Relaxed structures from a DFT study of these cases, among others:
- the reaction YH* + F* + H2(g) → YH2* + HF(g) at a top Y atom (originally bonded to 8 F) on YF3(010)
- the reaction YH2* + F* → Y vacancy + YH2F(g) at a top Y atom (originally bonded to 8 F) on YF3(010)
- the reaction Y* + 3 F* → Y vacancy + YF3(g) at a top Y atom (originally bonded to 8 F) on YF3(010)
- the reaction Y* + 3 F* + 2 H2(g) → Y vacancy + YH2F(g) + 2 HF(g) at a top Y atom (originally bonded to 8 F) on YF3(010)
- the etch reaction YF3(s) + 2 H2(g) → YH2F(g) + 2 HF(g) of bulk YF3 (Pnma)
- the reaction YH* + F* + SiH4(g) → YH2* + SiH3F(g) at a top Y atom (originally bonded to 8 F) on YF3(010)
- the reaction Y* + 3 F* + 2 SiH4(g) → Y vacancy + YH2F(g) + 2 SiH3F(g) at a top Y atom (originally bonded to 8 F) on YF3(010)
- a top Y atom (originally bonded to 8 F) carrying 1 H (the surface has 1 F fewer) on YF3(010)

They can include metastable forms and reference structures, such as a clean host or a free molecule. Learned potentials proposed many of the starting structures, and made any amorphous part.

A slab (106 F, 2 H and 36 Y atoms), relaxed in r2SCAN+rVV10 with the first 36 atoms held:
144
Lattice="13.0249 0 0 4.3416 12.7437 0 0 0 30" pbc="T T F"
F 1.567 1.014 6
F 5.909 1.014 6
F 10.25 1.014 6
F 4.946 4.2 6
F 9.287 4.2 6
F 13.629 4.2 6
F 5.909 7.386 6
F 10.25 7.386 6
F 14.592 7.386 6
F 4.946 10.572 6
F 9.287 10.572 6
F 13.629 10.572 6
F 3.89 0.137 7.216
F 8.231 0.137 7.216
F 12.573 0.137 7.216
F 2.623 3.323 7.216
F 6.965 3.323 7.216
F 11.306 3.323 7.216
F 3.889 6.509 7.216
F 8.231 6.509 7.216
F 12.573 6.509 7.216
F 6.965 9.695 7.216
F 11.306 9.695 7.216
F 15.648 9.695 7.216
Y 4.694 2.387 7.258
Y 9.035 2.386 7.258
Y 13.377 2.387 7.258
Y 6.161 5.572 7.258
Y 10.502 5.572 7.258
Y 14.844 5.572 7.258
Y 4.694 8.758 7.258
Y 9.035 8.758 7.258
Y 13.377 8.758 7.258
Y 6.161 11.944 7.258
Y 10.502 11.944 7.258
Y 14.844 11.944 7.258
F 1.619 1.057 8.571
F 5.964 1.062 8.57
F 10.303 1.056 8.571
F 4.892 4.245 8.571
F 9.24 4.244 8.573
F 13.574 4.246 8.574
F 5.961 7.427 8.572
F 10.304 7.426 8.57
F 14.639 7.424 8.576
F 4.894 10.613 8.571
F 9.236 10.615 8.57
F 13.575 10.617 8.57
F 3.818 2.142 9.389
F 8.17 2.149 9.397
F 12.502 2.141 9.388
F 2.689 5.33 9.394
F 7.039 5.327 9.397
F 11.374 5.323 9.395
F 3.819 8.509 9.389
F 8.163 8.513 9.389
F 12.508 8.512 9.388
F 7.035 11.699 9.389
F 11.374 11.704 9.389
F 15.718 11.694 9.388
Y 2.461 0.833 10.683
Y 6.807 0.841 10.681
Y 11.151 0.824 10.68
F 1.791 3.047 10.692
F 6.134 3.047 10.687
F 10.49 3.049 10.692
Y 4.049 4.018 10.684
Y 8.419 4.03 10.7
Y 12.715 4.02 10.69
F 4.721 6.228 10.689
F 9.066 6.238 10.682
F 13.377 6.227 10.712
Y 2.459 7.205 10.687
Y 6.807 7.201 10.685
Y 11.155 7.193 10.683
F 6.137 9.414 10.683
F 10.482 9.421 10.683
F 14.82 9.417 10.682
Y 4.054 10.386 10.684
Y 8.397 10.391 10.683
Y 12.73 10.391 10.682
F 4.72 12.6 10.681
F 9.063 12.608 10.682
F 13.401 12.609 10.683
H 11.321 5.32 11.939
F 3.823 2.141 11.977
F 12.51 2.132 11.976
F 8.174 2.174 11.981
F 2.683 5.326 11.978
F 7.066 5.318 11.993
F 3.824 8.511 11.976
F 8.164 8.514 11.976
F 12.51 8.516 11.974
F 7.036 11.698 11.975
F 11.376 11.706 11.975
F 15.721 11.695 11.977
F 1.623 1.053 12.796
F 5.971 1.067 12.794
F 10.304 1.054 12.782
H 9.289 4.225 12.779
F 4.894 4.252 12.795
F 13.538 4.257 12.793
F 5.959 7.419 12.795
F 10.313 7.42 12.766
F 14.657 7.44 12.797
F 4.897 10.612 12.797
F 9.237 10.619 12.794
F 13.578 10.618 12.793
Y 10.503 5.558 14.042
F 3.893 0.139 14.145
F 8.236 0.138 14.144
Y 4.692 2.389 14.104
Y 9.044 2.408 14.082
Y 13.375 2.381 14.104
F 2.613 3.326 14.135
F 6.973 3.335 14.136
F 11.296 3.331 14.117
Y 6.167 5.571 14.113
Y 14.832 5.574 14.105
F 8.236 6.513 14.123
F 12.578 6.496 14.096
Y 4.695 8.756 14.11
Y 9.046 8.755 14.102
Y 13.375 8.761 14.104
F 6.971 9.69 14.15
F 11.307 9.695 14.14
Y 6.167 11.939 14.109
Y 10.507 11.949 14.107
Y 14.84 11.951 14.108
F 12.574 0.135 14.15
F 3.882 6.512 14.162
F 15.649 9.694 14.157
F 10.261 1.033 15.349
F 9.27 4.225 15.309
F 10.266 7.376 15.329
F 1.569 1.014 15.364
F 5.908 1.021 15.363
F 4.95 4.193 15.367
F 13.621 4.193 15.36
F 5.914 7.384 15.367
F 14.564 7.379 15.371
F 4.953 10.568 15.368
F 9.294 10.571 15.363
F 13.625 10.575 15.364

A slab (106 F, 2 H and 36 Y atoms), relaxed in r2SCAN+rVV10 with the first 36 atoms held:
144
Lattice="13.0249 0 0 4.3416 12.7437 0 0 0 30" pbc="T T F"
F 1.567 1.014 6
F 5.909 1.014 6
F 10.25 1.014 6
F 4.946 4.2 6
F 9.287 4.2 6
F 13.629 4.2 6
F 5.909 7.386 6
F 10.25 7.386 6
F 14.592 7.386 6
F 4.946 10.572 6
F 9.287 10.572 6
F 13.629 10.572 6
F 3.89 0.137 7.216
F 8.231 0.137 7.216
F 12.573 0.137 7.216
F 2.623 3.323 7.216
F 6.965 3.323 7.216
F 11.306 3.323 7.216
F 3.889 6.509 7.216
F 8.231 6.509 7.216
F 12.573 6.509 7.216
F 6.965 9.695 7.216
F 11.306 9.695 7.216
F 15.648 9.695 7.216
Y 4.694 2.387 7.258
Y 9.035 2.386 7.258
Y 13.377 2.387 7.258
Y 6.161 5.572 7.258
Y 10.502 5.572 7.258
Y 14.844 5.572 7.258
Y 4.694 8.758 7.258
Y 9.035 8.758 7.258
Y 13.377 8.758 7.258
Y 6.161 11.944 7.258
Y 10.502 11.944 7.258
Y 14.844 11.944 7.258
F 1.62 1.057 8.571
F 5.962 1.059 8.571
F 10.304 1.057 8.571
F 4.893 4.244 8.572
F 9.235 4.244 8.57
F 13.574 4.246 8.574
F 5.961 7.429 8.572
F 10.304 7.425 8.571
F 14.643 7.427 8.574
F 4.894 10.614 8.572
F 9.236 10.615 8.571
F 13.576 10.615 8.571
F 3.819 2.143 9.39
F 8.165 2.141 9.39
F 12.503 2.143 9.391
F 2.692 5.33 9.393
F 7.034 5.329 9.391
F 11.373 5.323 9.396
F 3.821 8.512 9.391
F 8.162 8.513 9.388
F 12.507 8.511 9.39
F 7.035 11.7 9.39
F 11.375 11.7 9.39
F 15.719 11.698 9.39
Y 2.461 0.834 10.684
Y 6.806 0.833 10.685
Y 11.149 0.831 10.683
F 1.793 3.05 10.694
F 6.137 3.048 10.683
F 10.485 3.053 10.687
Y 4.049 4.018 10.685
Y 8.394 4.02 10.68
Y 12.718 4.026 10.692
F 4.72 6.232 10.688
F 9.068 6.228 10.683
F 13.389 6.23 10.699
Y 2.462 7.206 10.686
Y 6.804 7.205 10.684
Y 11.153 7.19 10.688
F 6.139 9.417 10.687
F 10.482 9.419 10.688
F 14.821 9.418 10.685
Y 4.053 10.39 10.686
Y 8.397 10.391 10.683
Y 12.731 10.387 10.684
F 4.72 12.604 10.683
F 9.062 12.606 10.683
F 13.404 12.604 10.683
H 11.378 5.352 11.948
F 3.825 2.141 11.978
F 8.166 2.147 11.977
F 12.508 2.139 11.979
F 2.689 5.327 11.98
F 7.044 5.329 11.983
F 3.826 8.513 11.978
F 8.173 8.507 11.973
F 12.51 8.512 11.98
F 7.036 11.698 11.976
F 11.378 11.702 11.979
F 15.72 11.699 11.979
F 1.624 1.054 12.798
F 5.966 1.061 12.798
F 10.305 1.057 12.794
F 4.899 4.247 12.797
F 9.264 4.249 12.773
F 13.548 4.262 12.799
F 5.968 7.428 12.799
F 10.317 7.414 12.791
F 14.653 7.434 12.799
F 4.895 10.616 12.799
F 9.238 10.618 12.793
F 13.579 10.616 12.797
Y 4.697 2.388 14.108
Y 9.045 2.392 14.106
Y 13.383 2.384 14.108
F 2.621 3.325 14.137
F 6.975 3.33 14.148
F 11.315 3.313 14.145
Y 6.172 5.574 14.113
Y 10.531 5.571 14.074
Y 14.848 5.573 14.11
F 12.584 6.502 14.13
Y 4.698 8.759 14.113
Y 9.043 8.751 14.099
Y 13.378 8.76 14.11
F 6.967 9.69 14.15
F 11.306 9.693 14.143
Y 6.167 11.941 14.111
Y 10.504 11.945 14.111
Y 14.845 11.946 14.111
F 3.895 0.136 14.15
F 8.233 0.14 14.152
F 12.575 0.138 14.155
F 3.893 6.51 14.154
F 8.251 6.525 14.157
F 15.651 9.695 14.156
F 9.299 4.212 15.345
H 10.274 7.379 15.309
F 1.575 1.014 15.367
F 5.909 1.018 15.368
F 10.251 1.017 15.367
F 4.951 4.2 15.366
F 13.636 4.199 15.367
F 5.913 7.384 15.37
F 14.585 7.383 15.37
F 4.952 10.572 15.371
F 9.291 10.565 15.364
F 13.627 10.574 15.368

A slab (106 F, 2 H and 36 Y atoms), relaxed in r2SCAN+rVV10 with the first 36 atoms held:
144
Lattice="13.0249 0 0 4.3416 12.7437 0 0 0 30" pbc="T T F"
F 1.567 1.014 6
F 5.909 1.014 6
F 10.25 1.014 6
F 4.946 4.2 6
F 9.287 4.2 6
F 13.629 4.2 6
F 5.909 7.386 6
F 10.25 7.386 6
F 14.592 7.386 6
F 4.946 10.572 6
F 9.287 10.572 6
F 13.629 10.572 6
F 3.89 0.137 7.216
F 8.231 0.137 7.216
F 12.573 0.137 7.216
F 2.623 3.323 7.216
F 6.965 3.323 7.216
F 11.306 3.323 7.216
F 3.889 6.509 7.216
F 8.231 6.509 7.216
F 12.573 6.509 7.216
F 6.965 9.695 7.216
F 11.306 9.695 7.216
F 15.648 9.695 7.216
Y 4.694 2.387 7.258
Y 9.035 2.386 7.258
Y 13.377 2.387 7.258
Y 6.161 5.572 7.258
Y 10.502 5.572 7.258
Y 14.844 5.572 7.258
Y 4.694 8.758 7.258
Y 9.035 8.758 7.258
Y 13.377 8.758 7.258
Y 6.161 11.944 7.258
Y 10.502 11.944 7.258
Y 14.844 11.944 7.258
F 1.619 1.057 8.572
F 5.961 1.058 8.571
F 10.303 1.057 8.572
F 4.893 4.243 8.572
F 9.235 4.244 8.572
F 13.577 4.242 8.571
F 5.961 7.428 8.572
F 10.303 7.43 8.571
F 14.645 7.428 8.572
F 4.893 10.615 8.572
F 9.234 10.615 8.571
F 13.576 10.615 8.572
F 3.82 2.142 9.392
F 8.162 2.142 9.39
F 12.503 2.142 9.392
F 2.693 5.327 9.392
F 7.034 5.327 9.392
F 11.377 5.328 9.388
F 3.821 8.512 9.391
F 8.161 8.513 9.389
F 12.504 8.513 9.39
F 7.033 11.7 9.391
F 11.376 11.699 9.391
F 15.717 11.699 9.391
Y 2.461 0.833 10.686
Y 6.803 0.832 10.685
Y 11.144 0.831 10.686
F 1.793 3.046 10.687
F 6.137 3.047 10.686
F 10.476 3.047 10.686
Y 4.052 4.018 10.687
Y 8.393 4.018 10.684
Y 12.735 4.018 10.684
F 4.719 6.231 10.687
F 9.062 6.232 10.686
F 13.401 6.231 10.686
Y 2.462 7.203 10.686
Y 6.802 7.204 10.685
Y 11.145 7.205 10.682
F 6.136 9.418 10.687
F 10.478 9.418 10.684
F 14.82 9.417 10.686
Y 4.05 10.389 10.686
Y 8.392 10.39 10.684
Y 12.734 10.39 10.686
F 4.716 12.605 10.687
F 9.059 12.605 10.685
F 13.402 12.604 10.685
F 3.819 2.142 11.98
F 8.163 2.143 11.976
F 12.499 2.145 11.983
F 2.692 5.324 11.98
F 7.039 5.329 11.983
F 11.371 5.326 11.97
F 3.823 8.51 11.98
F 8.165 8.51 11.974
F 12.504 8.511 11.978
F 7.032 11.7 11.979
F 11.377 11.7 11.978
F 15.715 11.697 11.979
F 1.616 1.058 12.8
F 5.961 1.058 12.798
F 10.306 1.056 12.799
F 4.898 4.243 12.801
F 9.228 4.243 12.809
F 13.571 4.243 12.802
F 5.966 7.426 12.802
F 10.306 7.433 12.805
F 14.644 7.427 12.8
F 4.89 10.615 12.799
F 9.236 10.617 12.793
F 13.575 10.611 12.8
Y 4.693 2.386 14.113
Y 9.036 2.389 14.11
Y 13.37 2.385 14.115
Y 6.17 5.57 14.117
Y 10.505 5.573 14.098
Y 14.846 5.569 14.114
Y 4.695 8.756 14.114
Y 9.035 8.756 14.107
Y 13.372 8.753 14.115
F 11.303 9.695 14.15
Y 6.158 11.944 14.112
Y 10.501 11.943 14.112
Y 14.839 11.942 14.114
F 3.886 0.139 14.153
F 8.23 0.127 14.155
F 12.569 0.136 14.155
F 2.624 3.323 14.156
F 6.968 3.318 14.156
F 11.288 3.326 14.17
F 3.892 6.506 14.157
F 8.25 6.52 14.162
F 12.574 6.503 14.153
F 6.96 9.693 14.153
F 15.648 9.692 14.156
H 9.28 4.206 15.334
H 10.254 7.385 15.333
F 1.562 1.015 15.37
F 5.905 1.012 15.371
F 10.248 1.014 15.371
F 4.95 4.2 15.371
F 13.628 4.195 15.371
F 5.913 7.382 15.371
F 14.591 7.382 15.371
F 4.944 10.571 15.371
F 9.283 10.571 15.366
F 13.629 10.566 15.373

A slab (106 F, 2 H and 36 Y atoms), relaxed in r2SCAN+rVV10 with the first 36 atoms held:
144
Lattice="13.0249 0 0 4.3416 12.7437 0 0 0 30" pbc="T T F"
F 1.567 1.014 6
F 5.909 1.014 6
F 10.25 1.014 6
F 4.946 4.2 6
F 9.287 4.2 6
F 13.629 4.2 6
F 5.909 7.386 6
F 10.25 7.386 6
F 14.592 7.386 6
F 4.946 10.572 6
F 9.287 10.572 6
F 13.629 10.572 6
F 3.89 0.137 7.216
F 8.231 0.137 7.216
F 12.573 0.137 7.216
F 2.623 3.323 7.216
F 6.965 3.323 7.216
F 11.306 3.323 7.216
F 3.889 6.509 7.216
F 8.231 6.509 7.216
F 12.573 6.509 7.216
F 6.965 9.695 7.216
F 11.306 9.695 7.216
F 15.648 9.695 7.216
Y 4.694 2.387 7.258
Y 9.035 2.386 7.258
Y 13.377 2.387 7.258
Y 6.161 5.572 7.258
Y 10.502 5.572 7.258
Y 14.844 5.572 7.258
Y 4.694 8.758 7.258
Y 9.035 8.758 7.258
Y 13.377 8.758 7.258
Y 6.161 11.944 7.258
Y 10.502 11.944 7.258
Y 14.844 11.944 7.258
F 1.62 1.058 8.571
F 5.961 1.058 8.572
F 10.303 1.057 8.571
F 4.894 4.243 8.572
F 9.234 4.244 8.572
F 13.576 4.243 8.572
F 5.961 7.428 8.572
F 10.303 7.43 8.571
F 14.645 7.429 8.571
F 4.894 10.614 8.572
F 9.234 10.616 8.571
F 13.576 10.615 8.571
F 3.821 2.142 9.392
F 8.162 2.142 9.391
F 12.504 2.141 9.392
F 2.693 5.327 9.391
F 7.034 5.327 9.393
F 11.376 5.328 9.389
F 3.821 8.512 9.391
F 8.162 8.514 9.39
F 12.504 8.514 9.39
F 7.033 11.7 9.391
F 11.374 11.7 9.391
F 15.717 11.698 9.389
Y 2.461 0.833 10.686
Y 6.804 0.834 10.686
Y 11.144 0.829 10.684
F 1.792 3.045 10.685
F 6.137 3.048 10.686
F 10.477 3.046 10.685
Y 4.051 4.018 10.686
Y 8.394 4.019 10.686
Y 12.732 4.017 10.684
F 4.719 6.231 10.688
F 9.062 6.233 10.684
F 13.403 6.23 10.684
Y 2.462 7.203 10.686
Y 6.803 7.205 10.685
Y 11.145 7.206 10.682
F 6.137 9.418 10.686
F 10.479 9.419 10.684
F 14.819 9.416 10.684
Y 4.051 10.388 10.685
Y 8.392 10.391 10.684
Y 12.734 10.39 10.686
F 4.717 12.604 10.685
F 9.06 12.606 10.686
F 13.401 12.603 10.681
F 3.818 2.144 11.982
F 8.163 2.145 11.979
F 12.496 2.141 11.984
F 2.69 5.323 11.981
F 7.041 5.333 11.984
F 11.376 5.333 11.972
F 3.822 8.511 11.979
F 8.165 8.511 11.975
F 12.504 8.511 11.978
F 7.033 11.7 11.979
F 11.378 11.703 11.98
F 15.715 11.694 11.977
F 10.297 1.045 12.794
F 1.616 1.058 12.797
F 5.963 1.063 12.8
F 4.899 4.243 12.8
F 9.236 4.248 12.803
F 13.571 4.236 12.8
F 5.966 7.43 12.802
F 10.304 7.432 12.805
F 14.644 7.426 12.8
F 4.892 10.614 12.798
F 9.237 10.619 12.793
F 13.575 10.611 12.799
F 12.571 0.131 14.148
Y 4.695 2.389 14.115
Y 9.05 2.386 14.111
Y 13.366 2.382 14.111
H 11.29 3.306 14.127
Y 6.164 5.574 14.116
Y 10.512 5.576 14.105
Y 14.842 5.568 14.113
Y 4.693 8.758 14.113
Y 9.036 8.757 14.106
Y 13.372 8.754 14.114
F 11.304 9.697 14.149
Y 6.159 11.944 14.112
Y 10.502 11.946 14.112
Y 14.843 11.938 14.113
F 3.887 0.141 14.154
F 8.233 0.13 14.159
F 2.625 3.33 14.163
F 6.98 3.337 14.167
F 3.889 6.506 14.153
F 8.247 6.515 14.18
F 12.576 6.506 14.15
F 6.961 9.694 14.154
F 15.647 9.69 14.154
H 10.263 7.391 15.329
F 1.559 1.014 15.369
F 5.907 1.017 15.371
F 10.257 1.01 15.37
F 4.949 4.203 15.372
F 9.345 4.186 15.373
F 13.606 4.193 15.363
F 5.906 7.385 15.373
F 14.589 7.381 15.371
F 4.942 10.573 15.37
F 9.286 10.571 15.367
F 13.629 10.565 15.372

A molecule (1 F, 2 H and 1 Y atoms), relaxed in r2SCAN+rVV10:
4
pbc="F F F"
Y 0.177 -0.152 0.272
H 0.448 -1.425 -1.225
H -1.682 -0.007 0.947
F 1.057 1.583 0.005
